Relaxed surfaces of ZrSi2O6 (C2/c)

Miller indices refer to the conventional cell with roughly a = 10.0 Å, b = 9.3 Å, c = 5.4 Å, beta = 109.2°. A slab's termination, or an adsorbate's site, needn't be the most stable one. Unless it was free, the lattice is the bulk crystal's, which may come from another functional.

A (100) slab (36 O, 12 Si and 6 Zr atoms), relaxed in r2SCAN:
54
Lattice="5.3698 0 0 0 9.202 0 0 0 31.0113" pbc="T T F"
O 4.712 4.436 7.438
O 2.027 4.766 7.438
Si 3.333 4.227 8.264
Si 0.648 4.975 8.264
O 3.047 2.83 9.033
O 0.363 6.372 9.033
O 0.723 4.066 9.664
O 3.408 5.136 9.664
Zr 2.42 3.584 10.829
Zr 5.105 5.618 10.829
O 4.417 0.029 12.133
O 3.022 2.229 12.132
O 0.685 4.078 12.067
O 3.37 5.124 12.067
O 0.337 6.973 12.132
O 1.732 9.173 12.133
Si 3.064 0.72 12.678
Si 0.379 8.482 12.678
Si 0.65 3.892 13.701
Si 3.335 5.31 13.701
O 0.647 2.351 14.174
O 3.332 6.851 14.174
O 3.026 0.58 14.327
O 2.007 4.58 14.252
O 4.692 4.622 14.252
O 0.341 8.622 14.327
Zr 1.342 1.074 15.506
Zr 4.027 8.128 15.506
O 5.028 0.58 16.684
O 2.343 8.622 16.684
O 2.038 2.351 16.838
O 0.677 4.58 16.76
O 3.362 4.622 16.76
O 4.722 6.851 16.838
Si 2.035 3.892 17.31
Si 4.72 5.31 17.31
Si 4.991 0.72 18.334
Si 2.306 8.482 18.334
O 3.637 0.029 18.879
O 5.033 2.229 18.879
O 2 4.078 18.944
O 4.685 5.124 18.944
O 2.348 6.973 18.879
O 0.952 9.173 18.879
Zr 0.265 3.584 20.182
Zr 2.95 5.618 20.182
O 1.962 4.066 21.348
O 4.647 5.136 21.348
O 5.007 2.83 21.978
O 2.322 6.372 21.978
Si 4.722 4.227 22.748
Si 2.037 4.975 22.748
O 3.343 4.436 23.573
O 0.658 4.766 23.573

A (100) slab (60 O, 20 Si and 10 Zr atoms), relaxed in r2SCAN with the first 34 atoms held:
90
Lattice="5.3698 0 0 0 9.202 0 0 0 40.3632" pbc="T T F"
O 5.008 0.591 16.654
O 2.323 8.611 16.654
O 2.019 2.349 16.861
O 0.682 4.598 16.852
O 3.367 4.604 16.852
O 4.703 6.853 16.861
Si 2.031 3.872 17.387
Si 4.716 5.33 17.387
Si 4.963 0.729 18.3
Si 2.278 8.473 18.3
O 0.942 0.003 18.835
O 4.976 2.252 18.826
O 2.291 6.95 18.826
O 3.627 9.199 18.835
O 1.987 4.01 19.034
O 4.671 5.192 19.034
Zr 0.282 3.516 20.182
Zr 2.967 5.686 20.182
O 3.947 4.01 21.33
O 1.262 5.192 21.33
O 4.991 0.003 21.528
O 0.958 2.252 21.537
O 3.643 6.95 21.537
O 2.306 9.199 21.528
Si 0.97 0.729 22.063
Si 3.655 8.473 22.063
Si 3.902 3.872 22.976
Si 1.218 5.33 22.976
O 3.915 2.349 23.502
O 2.567 4.604 23.511
O 5.252 4.598 23.511
O 1.23 6.853 23.502
O 0.926 0.591 23.709
O 3.611 8.611 23.709
O 4.711 4.437 7.452
O 2.026 4.765 7.452
Si 3.333 4.228 8.278
Si 0.648 4.974 8.278
O 3.047 2.831 9.046
O 0.362 6.371 9.046
O 0.721 4.064 9.678
O 3.406 5.138 9.678
Zr 2.421 3.584 10.842
Zr 5.105 5.618 10.842
O 4.411 0.02 12.129
O 3.028 2.229 12.14
O 0.694 4.092 12.086
O 3.379 5.11 12.086
O 0.343 6.973 12.14
O 1.726 9.182 12.129
Si 3.063 0.717 12.677
Si 0.378 8.485 12.677
Si 0.657 3.899 13.719
Si 3.342 5.303 13.719
O 0.65 2.353 14.173
O 3.335 6.849 14.173
O 3.025 0.577 14.326
O 2.017 4.576 14.281
O 4.701 4.626 14.281
O 0.34 8.625 14.326
Zr 1.344 1.08 15.505
Zr 4.029 8.122 15.505
Zr 4.59 1.08 24.858
Zr 1.905 8.122 24.858
O 2.909 0.577 26.038
O 0.224 8.625 26.038
O 1.232 4.626 26.082
O 3.917 4.576 26.082
O 5.284 2.353 26.19
O 2.599 6.849 26.19
Si 5.276 3.899 26.644
Si 2.592 5.303 26.644
Si 2.871 0.717 27.686
Si 0.186 8.485 27.686
O 1.522 0.02 28.235
O 2.905 2.229 28.224
O 0.22 6.973 28.224
O 4.207 9.182 28.235
O 5.24 4.092 28.277
O 2.555 5.11 28.277
Zr 3.513 3.584 29.521
Zr 0.828 5.618 29.521
O 5.213 4.064 30.685
O 2.528 5.138 30.685
O 2.886 2.831 31.318
O 0.201 6.371 31.318
Si 2.601 4.228 32.085
Si 5.286 4.974 32.085
O 1.223 4.437 32.911
O 3.907 4.765 32.911
